Relaxed structures from a DFT study of these cases:
- bulk polar (Pca21) Hf0.5Zr0.5O2; ordered alloy, stress-free
- bulk bcc V; stress-free
- a shorted capacitor of polar (Pca21) Hf0.5Zr0.5O2 (001) between V(110) electrodes; 8 cation planes thick, ordered alloy, bcc V strained to fit the film, abrupt single-domain model

They can include metastable forms, forms that only their symmetry keeps from distorting, and reference structures, such as a clean host or a free molecule. Many lattices were held, and may come from another functional. Learned potentials proposed many of the starting structures, and made any amorphous part.

A periodic stack of film and electrode (24 Hf, 96 O, 60 V and 24 Zr atoms), relaxed in r2SCAN+rVV10 with its third lattice vector free:
204
Lattice="5.2453 0 0 0.0046 15.1053 0 -2.3322 0.418 30.898" pbc="T T T"
Zr 2.522 2.612 0.004
Hf 5.135 15.053 0.011
O 3.387 11.028 0.625
O 3.418 0.934 0.708
O 0.793 1.603 0.735
O 3.421 5.922 0.662
O 0.749 6.586 0.709
O 0.78 11.667 0.654
O 4.05 8.603 1.135
O 1.393 9.043 1.122
O 4.075 3.555 1.217
O 1.42 4.009 1.208
O 4.063 13.623 1.16
O 1.421 14.072 1.172
Hf 0.18 7.659 2.433
Zr 2.797 10.001 2.413
Hf 0.206 12.676 2.438
Hf 0.216 2.615 2.493
Zr 2.832 4.972 2.484
Zr 2.826 15.035 2.467
O 4.585 0.931 3.218
O 1.958 1.623 3.214
O 4.58 5.983 3.218
O 1.949 6.676 3.158
O 4.572 11.004 3.168
O 1.946 11.691 3.17
O 3.894 3.599 3.745
O 1.253 3.986 3.748
O 3.867 8.646 3.691
O 1.228 9.017 3.692
O 3.889 13.665 3.716
O 1.241 14.042 3.72
Zr 2.497 2.608 5.019
Hf -0.135 4.954 5.004
Zr 2.491 7.643 4.975
Hf -0.138 9.991 4.962
Zr 2.493 12.674 4.985
Hf -0.125 15.018 4.995
O 3.365 0.899 5.717
O 0.733 1.598 5.745
O 3.349 5.933 5.695
O 0.73 6.644 5.714
O 3.361 10.972 5.688
O 0.729 11.671 5.719
O 4.073 8.622 6.238
O 1.427 9.014 6.235
O 4.07 3.586 6.276
O 1.422 3.974 6.279
O 4.075 13.653 6.262
O 1.434 14.041 6.261
Hf 0.204 2.617 7.536
Zr 2.824 4.966 7.534
Hf 0.203 7.652 7.507
Zr 2.822 9.995 7.509
Hf 0.209 12.685 7.519
Zr 2.828 15.032 7.533
O 1.957 1.631 8.249
O 4.594 5.955 8.234
O 1.964 6.683 8.205
O 4.584 11.002 8.248
O 1.961 11.701 8.233
O 4.585 0.929 8.272
O 3.889 3.591 8.802
O 1.246 3.983 8.813
O 3.888 8.629 8.778
O 1.246 9.024 8.775
O 3.894 13.664 8.801
O 1.249 14.049 8.8
Zr 2.483 7.638 10.048
Hf -0.133 9.98 10.035
Zr 2.488 2.62 10.074
Hf -0.148 4.953 10.059
Zr 2.499 12.675 10.061
Hf -0.125 15.019 10.06
O 3.321 5.911 10.718
O 0.692 6.674 10.719
O 3.362 0.904 10.782
O 0.733 1.597 10.811
O 3.372 10.974 10.767
O 0.729 11.669 10.789
O 4.052 3.58 11.333
O 1.409 3.982 11.348
O 4.06 8.624 11.312
O 1.414 9.024 11.313
O 4.083 13.656 11.34
O 1.436 14.04 11.335
Hf 0.195 2.635 12.59
Zr 2.819 4.989 12.61
Hf 0.199 7.642 12.558
Zr 2.833 9.979 12.573
Hf 0.223 12.66 12.587
Zr 2.836 15.037 12.585
O -0.618 5.91 13.202
O 1.978 6.741 13.158
O 1.945 1.622 13.339
O 1.991 11.707 13.269
O -0.658 0.931 13.366
O -0.672 11.007 13.39
O 3.901 3.551 13.862
O 1.237 4.003 13.891
O 3.894 8.609 13.86
O 1.253 9.037 13.864
O 3.943 13.652 13.873
O 1.299 14.049 13.879
Zr 2.428 2.694 15.126
Hf -0.248 4.987 15.135
Zr 2.399 7.65 15.127
Hf -0.163 9.871 15.145
Zr 2.501 12.666 15.122
Hf -0.149 14.976 15.117
O 3.176 5.87 15.5
O 0.642 6.658 15.735
O 1.013 11.429 15.824
O 3.75 1.214 16.023
O 1.101 1.289 16.019
O 3.736 11.234 16.106
O 3.798 3.695 16.417
O 1.118 3.837 16.427
O 3.891 8.625 16.408
O 3.867 13.807 16.409
O 1.247 13.851 16.4
O 1.292 8.964 16.484
Hf -0.042 12.452 17.349
Hf -0.188 2.396 17.381
Zr 2.482 15.2 17.548
Zr 2.557 5.028 17.592
Hf 0.047 7.682 17.72
Zr 2.725 10.005 17.694
O -0.884 5.921 17.985
O 1.807 6.801 18.384
O 1.501 11.646 18.61
O 1.117 1.518 18.724
O 3.62 1.567 18.69
O -1.226 11.576 18.768
V -0.253 0.562 19.938
V -0.977 5.595 19.882
V 1.398 13.288 19.95
V 3.473 3.167 19.973
V 2.115 8.232 19.963
V 0.214 10.712 19.953
V -1.215 13.297 19.999
V 2.372 0.707 20.102
V 0.861 3.165 20.072
V 1.613 5.673 20.109
V 2.801 10.881 20.174
V -0.561 8.396 20.276
V 3.215 6.888 22.015
V -0.359 12.019 22.034
V 0.625 14.522 22.03
V -1.041 1.923 22.061
V 1.559 1.924 22.106
V -0.169 4.397 22.084
V 2.463 4.398 22.102
V 0.603 6.876 22.079
V -1.271 9.48 22.116
V 1.358 9.452 22.068
V 2.242 12.049 22.098
V 3.257 14.51 22.054
V -1.115 13.259 24.041
V -0.21 0.68 24.105
V 2.414 0.683 24.092
V 0.649 3.153 24.144
V 3.267 3.171 24.141
V -1.131 5.649 24.114
V 1.496 5.647 24.116
V -0.25 8.109 24.107
V 2.359 8.127 24.115
V 0.615 10.679 24.056
V 3.227 10.683 24.072
V 1.497 13.259 24.061
V -0.175 11.938 26.032
V 2.443 11.965 26.042
V -0.334 4.409 26.146
V 0.598 6.908 26.148
V -1.091 9.411 26.061
V 1.535 9.427 26.11
V -1.922 14.475 26.07
V 0.692 14.501 26.113
V -1.136 1.887 26.2
V 1.493 1.897 26.21
V 2.297 4.393 26.19
V 3.207 6.915 26.161
V -1.863 10.689 27.986
V -1.008 13.098 28.046
V 2.668 0.452 28.139
V -0.293 8.23 28.123
V 1.543 13.128 28.076
V 0.198 3.26 28.169
V -1.239 5.745 28.158
V 1.425 5.748 28.198
V 2.323 8.174 28.217
V 0.752 10.735 28.168
V 0.054 0.638 28.278
V 2.832 3.047 28.299
O -1.593 9.189 29.4
O 1.037 9.259 29.445
O -1.221 14.534 29.427
O -1.155 4.182 29.481
O 1.471 4.167 29.497
O 1.411 14.57 29.46
Hf 2.735 10.443 30.822
Zr 0.16 13.122 30.784
Hf 2.803 5.324 30.864
Zr 0.114 7.973 30.855
